Relaxed structures from a DFT study of W (Im-3m); in tension along [210]

They can include metastable forms, forms that only their symmetry keeps from distorting, and reference structures, such as a clean host or a free molecule. Many lattices were held, and may come from another functional.

The crystal (W), relaxed in r2SCAN with its tensile strain held at 1% and its other strains free:
{"group": "C2/m", "cell": {"a": 4.47, "b": 3.159, "c": 3.167, "beta": 134.48}, "sites": [["W", "2a", 0, 0, 0]]}

The crystal (W), relaxed in r2SCAN with its tensile strain held at 2.5% and its other strains free:
{"group": "C2/m", "cell": {"a": 4.457, "b": 3.149, "c": 3.166, "beta": 133.7}, "sites": [["W", "2a", 0, 0, 0]]}

The crystal (W), relaxed in r2SCAN with its tensile strain held at 5% and its other strains free:
{"group": "C2/m", "cell": {"a": 4.44, "b": 3.133, "c": 3.164, "beta": 132.39}, "sites": [["W", "2a", 0, 0, 0]]}

The crystal (W), relaxed in r2SCAN with its tensile strain held at 7.5% and its other strains free:
{"group": "C2/m", "cell": {"a": 4.427, "b": 3.117, "c": 3.157, "beta": 131.05}, "sites": [["W", "2a", 0, 0, 0]]}

The crystal (W), relaxed in r2SCAN with its tensile strain held at 10% and its other strains free:
{"group": "C2/m", "cell": {"a": 4.417, "b": 3.101, "c": 3.147, "beta": 129.68}, "sites": [["W", "2a", 0, 0, 0]]}

The crystal (W), relaxed in r2SCAN with its tensile strain held at 15% and its other strains free:
{"group": "C2/m", "cell": {"a": 4.416, "b": 3.058, "c": 3.094, "beta": 126.64}, "sites": [["W", "2a", 0, 0, 0]]}

The crystal (W), relaxed in r2SCAN with its tensile strain held at 12.5% and its other strains free:
{"group": "C2/m", "cell": {"a": 4.412, "b": 3.082, "c": 3.128, "beta": 128.22}, "sites": [["W", "2a", 0, 0, 0]]}

The crystal (W), relaxed in PBEsol with its tensile strain held at 1% and its other strains free:
{"group": "C2/m", "cell": {"a": 4.451, "b": 3.146, "c": 3.153, "beta": 134.48}, "sites": [["W", "2a", 0, 0, 0]]}

The crystal (W), relaxed in PBEsol with its tensile strain held at 2.5% and its other strains free:
{"group": "C2/m", "cell": {"a": 4.438, "b": 3.135, "c": 3.151, "beta": 133.69}, "sites": [["W", "2a", 0, 0, 0]]}

The crystal (W), relaxed in PBEsol with its tensile strain held at 5% and its other strains free:
{"group": "C2/m", "cell": {"a": 4.421, "b": 3.117, "c": 3.149, "beta": 132.38}, "sites": [["W", "2a", 0, 0, 0]]}

The crystal (W), relaxed in PBEsol with its tensile strain held at 7.5% and its other strains free:
{"group": "C2/m", "cell": {"a": 4.409, "b": 3.101, "c": 3.145, "beta": 131.07}, "sites": [["W", "2a", 0, 0, 0]]}

The crystal (W), relaxed in PBEsol with its tensile strain held at 10% and its other strains free:
{"group": "C2/m", "cell": {"a": 4.4, "b": 3.084, "c": 3.131, "beta": 129.66}, "sites": [["W", "2a", 0, 0, 0]]}

The crystal (W), relaxed in PBEsol with its tensile strain held at 15% and its other strains free:
{"group": "C2/m", "cell": {"a": 4.404, "b": 3.036, "c": 3.072, "beta": 126.59}, "sites": [["W", "2a", 0, 0, 0]]}

The crystal (W), relaxed in PBEsol with its tensile strain held at 13.75% and its other strains free:
{"group": "C2/m", "cell": {"a": 4.4, "b": 3.048, "c": 3.093, "beta": 127.41}, "sites": [["W", "2a", 0, 0, 0]]}

The crystal (W), relaxed in PBEsol with its tensile strain held at 12.5% and its other strains free:
{"group": "C2/m", "cell": {"a": 4.398, "b": 3.061, "c": 3.108, "beta": 128.18}, "sites": [["W", "2a", 0, 0, 0]]}

The crystal (W), relaxed in PBEsol with its tensile strain held at 11.25% and its other strains free:
{"group": "C2/m", "cell": {"a": 4.398, "b": 3.073, "c": 3.121, "beta": 128.93}, "sites": [["W", "2a", 0, 0, 0]]}

The crystal (W), relaxed in RPBE with its tensile strain held at 1% and its other strains free:
{"group": "C2/m", "cell": {"a": 4.511, "b": 3.188, "c": 3.195, "beta": 134.48}, "sites": [["W", "2a", 0, 0, 0]]}

The crystal (W), relaxed in RPBE with its tensile strain held at 2.5% and its other strains free:
{"group": "C2/m", "cell": {"a": 4.499, "b": 3.177, "c": 3.194, "beta": 133.7}, "sites": [["W", "2a", 0, 0, 0]]}

The crystal (W), relaxed in RPBE with its tensile strain held at 5% and its other strains free:
{"group": "C2/m", "cell": {"a": 4.483, "b": 3.159, "c": 3.191, "beta": 132.39}, "sites": [["W", "2a", 0, 0, 0]]}

The crystal (W), relaxed in RPBE with its tensile strain held at 7.5% and its other strains free:
{"group": "C2/m", "cell": {"a": 4.473, "b": 3.142, "c": 3.185, "beta": 131.07}, "sites": [["W", "2a", 0, 0, 0]]}

The crystal (W), relaxed in RPBE with its tensile strain held at 10% and its other strains free:
{"group": "C2/m", "cell": {"a": 4.463, "b": 3.125, "c": 3.173, "beta": 129.67}, "sites": [["W", "2a", 0, 0, 0]]}

The crystal (W), relaxed in RPBE with its tensile strain held at 15% and its other strains free:
{"group": "C2/m", "cell": {"a": 4.468, "b": 3.078, "c": 3.113, "beta": 126.61}, "sites": [["W", "2a", 0, 0, 0]]}

The crystal (W), relaxed in RPBE with its tensile strain held at 13.75% and its other strains free:
{"group": "C2/m", "cell": {"a": 4.463, "b": 3.091, "c": 3.135, "beta": 127.44}, "sites": [["W", "2a", 0, 0, 0]]}

The crystal (W), relaxed in RPBE with its tensile strain held at 12.5% and its other strains free:
{"group": "C2/m", "cell": {"a": 4.461, "b": 3.104, "c": 3.15, "beta": 128.2}, "sites": [["W", "2a", 0, 0, 0]]}
